Relaxed surfaces of HfVO4 (P2/c)

Miller indices refer to the conventional cell with roughly a = 4.8 Å, b = 5.1 Å, c = 5.0 Å, beta = 97.0°. A slab's termination, or an adsorbate's site, needn't be the most stable one. Unless it was free, the lattice is the bulk crystal's, which may come from another functional.

A (010) slab (8 Hf, 32 O and 8 V atoms), relaxed in r2SCAN+U:
48
Lattice="5.0016 0 0 1.1453 9.6365 0 0 0 24.4255" pbc="T T F"
O 5.114 1.369 6.204
O 2.944 3.46 6.203
O 5.687 6.187 6.204
O 3.517 8.28 6.204
Hf 1.24 0.006 7.201
V 4.028 2.415 7.163
Hf 1.814 4.823 7.2
V 4.601 7.232 7.16
O 2.736 1.227 7.938
O 5.32 3.602 7.938
O 3.31 6.045 7.937
O 5.891 8.421 7.939
O 0.219 1.206 8.788
O 2.835 3.624 8.787
O 0.793 6.024 8.787
O 3.406 8.443 8.788
V 1.527 2.414 9.399
V 2.099 7.233 9.399
Hf 3.741 0.004 9.734
Hf 4.316 4.824 9.733
O 2.184 1.149 10.521
O 0.872 3.681 10.519
O 2.76 5.968 10.521
O 1.442 8.498 10.521
O 4.684 1.147 11.405
O 3.373 3.68 11.405
O 5.26 5.967 11.403
O 3.943 8.497 11.406
Hf 1.242 0.006 12.191
Hf 1.817 4.827 12.191
V 4.031 2.415 12.527
V 4.603 7.231 12.527
O 2.721 1.205 13.141
O 5.342 3.62 13.134
O 3.299 6.021 13.14
O 5.912 8.439 13.136
O 0.241 1.222 13.984
O 2.828 3.598 13.988
O 0.816 6.041 13.985
O 3.397 8.417 13.991
Hf 4.327 4.815 14.726
Hf 4.897 9.634 14.726
V 1.542 2.403 14.758
V 2.111 7.224 14.766
O 2.623 1.364 15.723
O 0.454 3.45 15.717
O 3.194 6.179 15.723
O 1.022 8.272 15.721

A (010) slab with H added as an adsorbate (1 H, 8 Hf, 32 O and 8 V atoms, net moment 1 μB), relaxed in r2SCAN+U with the first 16 atoms held:
49
Lattice="5.0016 0 0 1.1453 9.6365 0 0 0 24.4255" pbc="T T F"
O 5.114 1.369 6.204
O 2.944 3.46 6.203
O 5.687 6.187 6.204
O 3.517 8.28 6.204
Hf 1.24 0.006 7.201
V 4.028 2.415 7.163
Hf 1.814 4.823 7.2
V 4.601 7.232 7.16
O 2.736 1.227 7.938
O 5.32 3.602 7.938
O 3.31 6.045 7.937
O 5.891 8.421 7.939
O 0.219 1.206 8.788
O 2.835 3.624 8.787
O 0.793 6.024 8.787
O 3.406 8.443 8.788
V 1.528 2.413 9.377
V 2.114 7.22 9.41
Hf 4.334 4.849 9.732
Hf 4.872 9.616 9.746
O 2.238 1.2 10.542
O 0.841 3.64 10.527
O 2.739 5.948 10.524
O 1.437 8.487 10.536
O 3.942 8.519 11.332
O 3.345 3.707 11.431
O 5.22 5.889 11.386
O 4.745 1.136 11.493
Hf 2.437 9.538 12.145
Hf 1.715 4.818 12.2
V 3.925 2.412 12.451
V 4.554 7.205 12.586
O 2.769 1.151 13.163
O 5.377 3.368 13.212
O 3.099 6.048 13.173
O 5.944 8.425 13.223
O 2.768 3.631 14.023
O 5.646 5.982 13.987
O 3.303 8.445 14
O 0.286 1.085 14.52
V 1.832 7.356 14.696
Hf 3.488 0.046 14.822
V 1.309 2.715 14.834
Hf 4.037 5.018 14.781
H 0.891 0.602 15.133
O 2.414 1.38 15.748
O 5.415 3.719 15.832
O 2.963 6.248 15.762
O 5.892 8.29 15.789

A (010) slab with H added as an adsorbate (1 H, 8 Hf, 32 O and 8 V atoms, net moment 1 μB), relaxed in r2SCAN+U with the first 16 atoms held:
49
Lattice="5.0016 0 0 1.1453 9.6365 0 0 0 24.4255" pbc="T T F"
O 5.114 1.369 6.204
O 2.944 3.46 6.203
O 5.687 6.187 6.204
O 3.517 8.28 6.204
Hf 1.24 0.006 7.201
V 4.028 2.415 7.163
Hf 1.814 4.823 7.2
V 4.601 7.232 7.16
O 2.736 1.227 7.938
O 5.32 3.602 7.938
O 3.31 6.045 7.937
O 5.891 8.421 7.939
O 0.219 1.206 8.788
O 2.835 3.624 8.787
O 0.793 6.024 8.787
O 3.406 8.443 8.788
V 1.536 2.407 9.407
V 2.117 7.218 9.371
Hf 4.296 4.817 9.73
Hf 4.919 9.635 9.754
O 2.23 1.154 10.539
O 0.838 3.658 10.538
O 2.752 5.983 10.506
O 1.451 8.455 10.534
O 3.34 3.762 11.371
O 5.25 5.949 11.415
O 3.967 8.469 11.393
O 4.729 1.065 11.462
Hf 2.395 9.565 12.144
Hf 1.783 4.771 12.187
V 3.929 2.419 12.499
V 4.575 7.185 12.519
O 3.219 6.049 13.094
O 2.626 1.167 13.192
O 5.412 3.455 13.238
O 5.857 8.423 13.218
O 2.779 3.686 14.022
O 5.662 6.059 13.993
O 3.22 8.45 14.013
O 0.165 1.167 14.537
V 1.755 7.439 14.749
Hf 3.366 0.117 14.819
V 1.289 2.768 14.825
Hf 4.063 5.05 14.783
H 0.742 0.675 15.167
O 2.926 6.287 15.707
O 2.321 1.414 15.788
O 5.413 3.789 15.842
O 5.821 8.367 15.818

A (010) slab with H added as an adsorbate (1 H, 8 Hf, 32 O and 8 V atoms, net moment 1 μB), relaxed in r2SCAN+U with the first 16 atoms held:
49
Lattice="5.0016 0 0 1.1453 9.6365 0 0 0 24.4255" pbc="T T F"
O 5.114 1.369 6.204
O 2.944 3.46 6.203
O 5.687 6.187 6.204
O 3.517 8.28 6.204
Hf 1.24 0.006 7.201
V 4.028 2.415 7.163
Hf 1.814 4.823 7.2
V 4.601 7.232 7.16
O 2.736 1.227 7.938
O 5.32 3.602 7.938
O 3.31 6.045 7.937
O 5.891 8.421 7.939
O 0.219 1.206 8.788
O 2.835 3.624 8.787
O 0.793 6.024 8.787
O 3.406 8.443 8.788
V 1.524 2.418 9.396
V 2.098 7.234 9.396
Hf 3.74 0.007 9.732
Hf 4.314 4.823 9.736
O 2.179 1.159 10.529
O 0.879 3.681 10.525
O 2.746 5.962 10.52
O 1.447 8.499 10.512
O 4.66 1.135 11.398
O 3.398 3.689 11.415
O 5.22 5.945 11.421
O 3.96 8.517 11.401
Hf 1.246 0.025 12.192
Hf 1.823 4.826 12.192
V 4.005 2.393 12.54
V 4.61 7.25 12.52
O 3.204 6.137 13.144
O 5.966 8.38 13.099
O 2.686 1.263 13.193
O 5.383 3.566 13.169
O 0.226 1.153 13.91
O 2.866 3.682 13.936
O 0.782 6.006 13.971
O 3.448 8.448 13.972
V 1.494 2.464 14.605
Hf 4.39 4.752 14.749
V 2.239 7.099 14.675
Hf 5.015 9.518 14.726
O 3.151 6.138 15.742
O 1.124 8.264 15.682
O 2.717 1.234 15.842
O 0.441 3.51 15.794
H 2.678 1.376 16.791

A (010) slab (8 Hf, 32 O and 8 V atoms), relaxed in r2SCAN+U with the first 16 atoms held:
48
Lattice="5.0016 0 0 1.1453 9.6365 0 0 0 24.4255" pbc="T T F"
O 5.114 1.369 6.204
O 2.944 3.46 6.203
O 5.687 6.187 6.204
O 3.517 8.28 6.204
Hf 1.24 0.006 7.201
V 4.028 2.415 7.163
Hf 1.814 4.823 7.2
V 4.601 7.232 7.16
O 2.736 1.227 7.938
O 5.32 3.602 7.938
O 3.31 6.045 7.937
O 5.891 8.421 7.939
O 0.219 1.206 8.788
O 2.835 3.624 8.787
O 0.793 6.024 8.787
O 3.406 8.443 8.788
V 1.523 2.418 9.397
V 2.096 7.236 9.397
Hf 3.738 0.006 9.733
Hf 4.312 4.826 9.733
O 2.177 1.15 10.525
O 0.873 3.684 10.511
O 2.751 5.969 10.526
O 1.444 8.501 10.511
O 4.664 1.136 11.414
O 3.381 3.685 11.411
O 5.237 5.955 11.415
O 3.953 8.502 11.409
Hf 1.252 0.021 12.192
Hf 1.825 4.84 12.195
V 4.051 2.429 12.534
V 4.624 7.249 12.533
O 5.392 3.588 13.095
O 5.962 8.407 13.095
O 2.688 1.262 13.168
O 3.263 6.08 13.17
O 0.273 1.163 13.972
O 2.926 3.585 14.003
O 0.853 5.978 13.975
O 3.496 8.407 14.003
V 1.763 2.196 14.719
V 2.339 7.013 14.721
Hf 4.513 4.648 14.757
Hf 5.084 9.468 14.758
O 0.625 3.38 15.678
O 1.2 8.202 15.677
O 2.687 1.237 15.764
O 3.26 6.052 15.765
